Relaxed structures from a DFT study of interstitial Cl in amorphous In2O3

They can include metastable forms and reference structures, such as a clean host or a free molecule. Learned potentials proposed many of the starting structures, and made any amorphous part.

A periodic cell (1 Cl, 72 In and 108 O atoms, charge -1), relaxed in r2SCAN:
181
Lattice="13.5484 0 0 0 13.5484 0 0 0 13.5484" pbc="T T T"
In 0.482 2.455 0.134
O 5.089 4.728 0.091
In 3.926 11.239 0.268
In 9.364 6.451 0.371
In 11.278 3.753 0.7
O 0.784 11.363 0.678
In 12.661 6.681 0.799
O 12.981 8.71 0.889
O 11.153 10.663 0.939
O 0.967 0.602 0.989
O 2.809 6.427 1.109
O 2.796 9.517 1.12
O 5.764 11.034 1.246
In 12.585 12.445 1.212
In 4.276 7.979 1.296
O 7.046 2.912 1.444
In 3.511 4.434 1.534
In 6.686 5.088 1.458
In 9.172 10.459 1.538
O 4.216 2.288 1.556
O 11.006 5.678 1.594
O 9.225 8.149 1.644
In 2.987 0.574 1.665
In 9.28 0.765 1.665
O 8.218 12.503 1.694
O 6.161 7.173 1.789
O 12.986 3.137 2.02
O 10.213 2.653 2.138
O 0.375 6.018 2.232
O 3.221 12.099 2.171
O 11.229 0.056 2.368
O 8.498 5.339 2.532
In 1.671 10.802 2.606
In 12.229 9.514 2.744
In 5.999 1.985 3.001
O 5.26 4.614 2.984
O 13.164 11.44 3.038
In 6.552 11.882 3.016
O 5.339 0.018 3.113
In 7.417 8.112 3.072
O 2.273 4.006 3.157
In 1.759 7.169 3.179
O 7.873 10.15 3.157
In 10.126 6.574 3.294
In 11.909 1.816 3.412
O 3.636 7.967 3.387
O 8.107 1.388 3.469
In 0.276 4.442 3.533
O 0.759 9.023 3.48
In 8.901 3.45 3.557
O 11.774 7.771 3.723
O 10.681 10.681 3.732
O 2.599 0.749 3.776
In 3.754 12.577 4.274
In 3.073 2.637 4.426
O 5.187 10.848 4.372
O 8.924 7.748 4.473
In 11.993 12.147 4.645
O 10.907 5.234 4.731
O 2.279 11.101 4.67
O 12.77 0.467 4.849
O 5.082 2.459 4.828
O 12.95 3.109 4.827
In 5.985 5.443 4.754
O 6.204 7.534 4.822
O 0.738 6.2 4.921
In 9.051 10.761 4.927
O 7.621 12.352 4.901
O 10.202 2.279 4.964
O 7.55 4.059 5.008
In 4.506 8.878 5.026
In 8.852 0.567 5.328
In 12.164 6.79 5.54
In 1 9.661 5.476
O 10.23 12.519 5.895
Cl 3.867 5.193 5.977
O 1.909 2.722 6.105
In 11.368 3.711 6.128
O 13.016 10.975 6.126
O 2.611 8.435 6.217
In 6.112 11.406 6.231
O 4.68 13.039 6.248
In 0.234 1.544 6.275
O 7.902 9.748 6.273
In 8.29 7.609 6.392
In 5.563 1.63 6.636
O 13.29 8.247 6.638
O 7.602 1.358 6.802
In 1.376 6.817 6.883
O 5.105 9.659 6.896
O 7.224 5.907 7.02
O 10.487 7.475 7.033
In 7.86 3.842 7.065
O 12.428 5.366 7.216
O 1.251 0.119 7.575
O 12.429 2.549 7.636
O 9.835 4.035 7.687
In 2.875 3.305 7.835
In 0.488 11.655 7.798
O 3.987 1.58 7.921
O 6.097 3.324 7.907
O 7.223 12.009 7.904
In 3.302 13.184 7.851
O 1.714 5.136 7.988
In 11.715 8.968 8.012
In 3.585 8.953 8.148
O 2.475 11.079 8.135
In 10.669 12.506 8.075
O 10.202 10.472 8.203
O 9.708 0.724 8.306
In 8.077 10.169 8.327
In 10.762 5.921 8.509
O 4.417 7.021 8.543
O 8.056 8.034 8.505
O 12.576 12.777 8.716
In 7.709 0.272 8.79
In 0.019 4.229 8.886
In 6.385 6.609 8.861
O 1.79 7.78 8.945
In 10.695 2.472 9.108
O 13.195 10.064 9.072
O 1.338 2.578 9.189
O 3.747 4.005 9.605
O 12.056 7.397 9.583
In 0.366 0.822 9.716
In 2.93 6.026 9.682
O 11.72 4.447 9.819
O 3.778 12.984 9.861
O 6.288 1.163 9.996
In 5.645 3.164 10.011
O 4.175 9.679 9.988
O 12.058 1.502 10.314
O 6.56 5.082 10.29
O 9.552 6.145 10.346
In 0.255 8.318 10.289
In 2.849 11.221 10.293
O 7.639 10.074 10.361
O 9.122 2.709 10.455
O 0.997 12.46 10.525
In 8.698 8.083 10.589
O 1.26 4.92 10.708
In 12.624 11.544 10.664
O 10.76 12.39 10.694
O 8.076 12.982 10.748
O 6.638 7.653 10.83
In 2.428 3.087 11.158
O 10.166 9.416 11.236
In 5.731 9.551 11.343
In 9.125 11.284 11.287
In 4.862 0.137 11.449
In 8.38 4.53 11.377
In 11.534 5.654 11.507
O 3.599 6.102 11.63
In 8 1.305 11.68
O 4.317 2.237 11.653
O 1.184 1.463 11.76
O 13.104 9.837 11.76
In 11.253 0.683 12.015
O 6.962 3.092 11.965
O 5.373 11.524 12.076
In 5.581 6.357 12.2
O 0.992 7.672 12.167
O 2.451 10.855 12.252
O 10.053 4.667 12.738
In 1.764 5.797 12.689
O 12.664 12.805 12.66
In 1.352 12.978 12.68
O 11.053 7.269 12.844
O 5.068 8.341 12.941
In 11.432 9.309 12.897
O 6.354 0.549 12.976
O 13.019 5.166 12.969
O 7.58 5.867 13.04
O 9.465 0.734 13.11
O 12.063 2.242 13.134
O 8.388 10.702 13.142
O 3.433 13.301 13.184
In 1.169 9.487 13.25
In 5.545 2.592 13.412
O 2.115 3.78 13.371
In 6.929 12.144 13.463

A periodic cell (1 Cl, 72 In and 108 O atoms, charge -1), relaxed in HSE06:
181
Lattice="13.5484 0 0 0 13.5484 0 0 0 13.5484" pbc="T T T"
In 0.487 2.485 0.131
O 5.09 4.732 0.094
In 3.909 11.25 0.258
In 9.354 6.423 0.384
In 11.224 3.704 0.743
O 0.767 11.359 0.68
In 12.651 6.662 0.852
O 12.983 8.689 0.895
O 1.019 0.662 0.967
O 11.098 10.6 0.972
O 2.799 6.419 1.079
O 2.788 9.527 1.097
O 5.747 11.048 1.235
In 12.543 12.382 1.217
In 4.242 7.972 1.288
In 9.086 10.369 1.437
O 4.233 2.277 1.53
O 7.017 2.936 1.492
In 3.496 4.436 1.524
In 6.657 5.106 1.47
O 11 5.642 1.604
O 9.17 8.119 1.627
In 2.995 0.578 1.652
In 9.291 0.702 1.661
O 8.214 12.463 1.664
O 6.144 7.195 1.767
O 12.946 3.125 2.031
O 3.197 12.102 2.145
O 10.175 2.606 2.152
O 0.377 6.006 2.274
O 11.235 0.05 2.355
O 8.498 5.292 2.504
In 1.662 10.792 2.587
In 12.214 9.489 2.764
In 5.965 1.918 2.965
O 5.211 4.682 2.968
O 13.155 11.427 3.03
In 6.566 11.841 3.006
O 2.264 3.95 3.141
In 7.394 8.093 3.082
O 7.909 10.12 3.14
O 5.353 13.514 3.099
In 1.724 7.18 3.22
In 10.114 6.507 3.316
O 8.085 1.335 3.449
In 11.875 1.808 3.435
O 3.582 7.991 3.371
In 8.805 3.391 3.518
In 0.284 4.408 3.535
O 0.733 9.029 3.501
O 11.747 7.73 3.701
O 2.637 0.734 3.76
O 10.778 10.614 3.895
In 3.761 12.554 4.248
In 3.062 2.61 4.433
O 5.203 10.833 4.362
O 8.859 7.623 4.467
O 2.303 11.072 4.623
In 5.96 5.462 4.726
In 12.041 12.132 4.675
O 5.076 2.43 4.782
O 12.919 3.111 4.827
O 10.929 5.259 4.783
O 6.13 7.534 4.765
O 12.753 0.473 4.865
O 0.748 6.2 4.947
In 9.059 10.762 4.909
O 7.626 12.31 4.887
O 10.156 2.293 4.954
O 7.531 4.086 5.009
In 4.483 8.886 5.006
In 8.83 0.554 5.309
In 12.186 6.795 5.54
In 1.019 9.683 5.481
O 10.234 12.555 5.872
Cl 3.901 5.15 6.004
O 1.883 2.71 6.093
In 11.347 3.717 6.135
O 2.608 8.451 6.228
O 13.096 11.023 6.156
In 6.094 11.411 6.228
O 4.651 13.012 6.234
In 0.204 1.553 6.297
O 7.978 9.715 6.276
In 8.387 7.61 6.429
In 5.583 1.656 6.6
O 13.286 8.268 6.623
O 7.566 1.226 6.79
In 1.372 6.845 6.901
O 5.091 9.664 6.867
O 7.244 5.965 7.032
In 7.875 3.944 7.061
O 10.515 7.482 7.053
O 12.44 5.369 7.239
O 1.234 0.144 7.61
O 12.385 2.547 7.627
O 9.838 4.06 7.702
O 3.984 1.597 7.835
In 2.844 3.295 7.828
In 3.297 13.209 7.84
O 6.171 3.289 7.888
In 0.499 11.683 7.861
O 7.209 11.968 7.899
O 1.728 5.151 7.977
In 11.736 8.989 8.02
In 10.679 12.53 7.993
In 3.608 8.961 8.154
O 10.228 10.503 8.222
O 2.482 11.117 8.16
O 9.695 0.703 8.35
In 8.108 10.165 8.321
In 10.808 5.939 8.542
O 8.089 8.04 8.533
O 4.446 7.042 8.56
O 12.539 12.761 8.744
In 7.688 0.237 8.778
In 0.032 4.264 8.893
In 6.407 6.635 8.875
O 1.813 7.781 8.932
In 10.691 2.461 9.115
O 13.214 10.076 9.091
O 1.311 2.6 9.176
O 12.081 7.452 9.546
O 3.764 3.985 9.573
In 0.364 0.848 9.749
In 2.963 6.019 9.664
O 11.753 4.472 9.845
O 3.771 13.029 9.854
O 6.297 1.171 9.988
In 5.668 3.171 9.986
O 4.19 9.714 9.978
O 6.615 5.066 10.237
O 12.045 1.486 10.318
In 0.279 8.335 10.274
O 7.642 10.071 10.344
In 2.879 11.26 10.304
O 9.586 6.154 10.374
O 9.152 2.724 10.477
O 0.976 12.485 10.539
In 8.703 8.078 10.605
O 1.305 4.929 10.691
In 12.621 11.554 10.682
O 8.091 12.99 10.735
O 6.649 7.652 10.848
O 10.782 12.378 10.871
In 2.447 3.111 11.16
O 10.128 9.401 11.299
In 5.735 9.559 11.34
In 9.113 11.28 11.28
In 4.855 0.17 11.445
In 8.387 4.532 11.375
O 4.332 2.263 11.647
In 11.532 5.612 11.564
O 3.635 6.077 11.606
In 8.016 1.307 11.662
O 1.201 1.495 11.745
O 13.08 9.843 11.771
In 11.272 0.702 12.047
O 6.979 3.089 11.96
O 1.089 7.734 12.105
O 5.352 11.528 12.066
In 5.584 6.384 12.227
O 2.435 10.887 12.242
In 1.782 5.833 12.661
O 12.691 12.865 12.726
In 1.349 13.012 12.694
O 10.049 4.649 12.768
O 13.094 5.272 12.945
O 11.041 7.244 12.878
O 5.058 8.351 12.938
In 11.442 9.271 12.907
O 6.359 0.561 12.957
O 7.578 5.858 13.037
O 9.478 0.792 13.12
O 12.087 2.332 13.08
O 8.303 10.701 13.097
In 1.165 9.506 13.232
O 3.436 13.306 13.167
In 5.562 2.617 13.4
O 2.108 3.804 13.361
In 6.885 12.16 13.453

A periodic cell (72 In and 108 O atoms), relaxed in r2SCAN:
180
Lattice="13.5484 0 0 0 13.5484 0 0 0 13.5484" pbc="T T T"
In 0.416 2.618 0.019
In 6.863 12.132 0.024
O 5.178 4.674 0.097
In 3.848 11.252 0.325
In 9.437 6.414 0.435
In 12.774 6.632 0.63
In 11.263 3.746 0.72
O 10.974 10.767 0.712
O 0.825 11.44 0.678
O 1.009 0.804 0.93
O 2.986 6.421 1.119
O 12.841 8.713 1.056
In 12.456 12.223 1.178
O 2.72 9.481 1.284
In 6.713 5.251 1.43
In 4.354 8.085 1.354
O 5.672 11.045 1.363
O 4.353 2.23 1.475
In 3.583 4.393 1.522
In 9.312 0.751 1.648
O 11.127 5.699 1.639
In 9.132 10.387 1.55
In 2.917 0.64 1.712
O 9.29 8.143 1.685
O 8.211 12.483 1.767
O 13.053 3.143 1.945
O 6.189 7.231 1.865
O 0.478 6.01 2.105
O 10.346 2.58 2.228
O 3.162 12.168 2.225
O 8.56 5.283 2.337
O 11.237 13.501 2.324
O 7.785 2.027 2.504
In 1.644 10.819 2.711
O 5.418 4.383 2.896
In 1.833 7.203 3.02
In 12.281 9.261 3.016
O 13.128 11.289 3.016
In 5.842 2.017 3.082
O 2.299 3.939 3.061
In 6.613 11.862 3.111
In 12.056 1.702 3.246
In 7.501 8.036 3.179
O 7.897 10.103 3.238
O 5.432 13.544 3.33
In 0.301 4.423 3.422
In 10.223 6.405 3.405
O 3.721 7.901 3.448
In 8.965 3.448 3.627
O 0.808 8.951 3.61
O 2.716 0.874 3.825
O 10.742 10.512 3.781
O 11.902 7.466 4.002
In 3.762 12.591 4.315
O 5.251 10.848 4.442
O 9.003 7.631 4.52
In 3.057 2.816 4.573
O 10.375 4.759 4.646
O 12.838 0.39 4.737
O 12.868 3.094 4.709
O 2.36 11.029 4.725
In 12.059 12.046 4.682
O 0.943 6.092 4.821
O 5.045 2.463 4.928
In 5.762 5.215 4.901
O 6.212 7.338 4.888
O 9.963 1.966 5.012
O 7.423 3.926 4.981
In 9.119 10.673 5.006
O 7.769 12.368 5.018
In 4.644 8.855 5.06
In 1.122 9.534 5.628
O 3.859 4.803 5.69
In 12.563 6.705 5.794
In 9.058 0.346 5.934
O 1.754 2.764 6.137
In 11.24 3.487 6.05
O 13.209 10.988 6.096
O 10.393 12.232 6.072
In 2.502 6.229 6.239
O 2.784 8.302 6.239
In 0.169 1.459 6.259
O 7.914 9.632 6.281
In 6.145 11.409 6.291
O 4.657 13.011 6.342
In 8.296 7.469 6.424
In 5.471 1.531 6.678
O 13.318 8.319 6.79
O 5.157 9.65 6.946
O 7.498 1.308 6.982
In 7.8 3.695 7.009
O 12.33 5.136 7.146
O 7.238 5.767 7.084
O 10.499 7.317 7.125
O 12.211 2.264 7.497
O 1.211 0.101 7.643
O 9.755 3.862 7.689
In 2.798 3.305 7.816
O 5.934 3.357 7.783
O 1.775 5.266 7.906
In 0.465 11.564 7.883
O 7.298 11.943 7.946
In 3.248 13.13 7.927
O 3.917 1.567 8.039
In 11.712 8.804 8.132
O 9.664 0.512 8.185
In 3.627 8.933 8.208
O 2.455 11.022 8.186
O 4.376 6.882 8.326
In 8.018 10.027 8.35
O 10.157 10.255 8.317
In 10.672 12.268 8.359
In 10.631 5.733 8.493
O 8.004 7.907 8.521
O 12.603 12.702 8.83
In 7.674 0.184 8.924
In 0.033 4.459 8.867
In 6.336 6.441 8.873
In 10.643 2.353 9.07
O 1.179 2.686 9.133
O 13.124 9.999 9.193
O 2.02 8.045 9.455
O 3.644 4.043 9.576
In 0.315 0.83 9.679
In 2.889 6.114 9.656
O 12.152 7.157 9.688
In 5.481 3.078 9.802
O 11.694 4.318 9.76
O 4.386 9.798 9.908
O 3.799 12.887 9.896
O 6.329 1.207 10.138
O 11.962 1.38 10.303
O 9.496 6.017 10.344
O 9.035 2.595 10.44
O 6.5 4.863 10.386
In 0.242 8.253 10.437
O 7.618 9.978 10.398
In 2.853 11.113 10.37
In 8.631 7.954 10.606
O 1.05 12.44 10.632
O 1.224 5.055 10.686
O 6.539 7.55 10.747
O 10.719 12.204 10.666
In 12.674 11.496 10.778
O 8.054 12.914 10.834
In 2.358 3.152 11.09
O 10.063 9.267 11.338
In 5.751 9.548 11.403
In 9.071 11.171 11.388
In 4.825 0.058 11.487
O 4.284 2.237 11.544
In 8.354 4.427 11.457
In 11.53 5.545 11.463
O 3.655 6.094 11.591
O 1.118 1.55 11.678
In 7.988 1.252 11.786
O 13.088 9.755 11.875
In 11.218 0.625 12.042
In 5.604 6.345 12.205
O 5.344 11.513 12.165
O 2.563 10.535 12.295
O 0.755 7.522 12.524
O 12.648 12.766 12.646
O 7.365 3.034 12.694
In 1.933 5.839 12.728
In 1.282 13.119 12.716
O 10.035 4.64 12.766
O 11.129 7.161 12.824
O 6.269 0.531 13.019
O 12.925 4.881 12.982
O 7.606 5.978 13.027
O 5.117 8.314 12.98
In 11.366 9.21 12.959
O 9.454 0.527 13.124
O 11.983 2.142 13.2
In 5.448 2.567 13.246
O 8.215 10.616 13.197
O 3.367 13.28 13.175
O 2.199 3.812 13.302
In 1.104 9.486 13.381
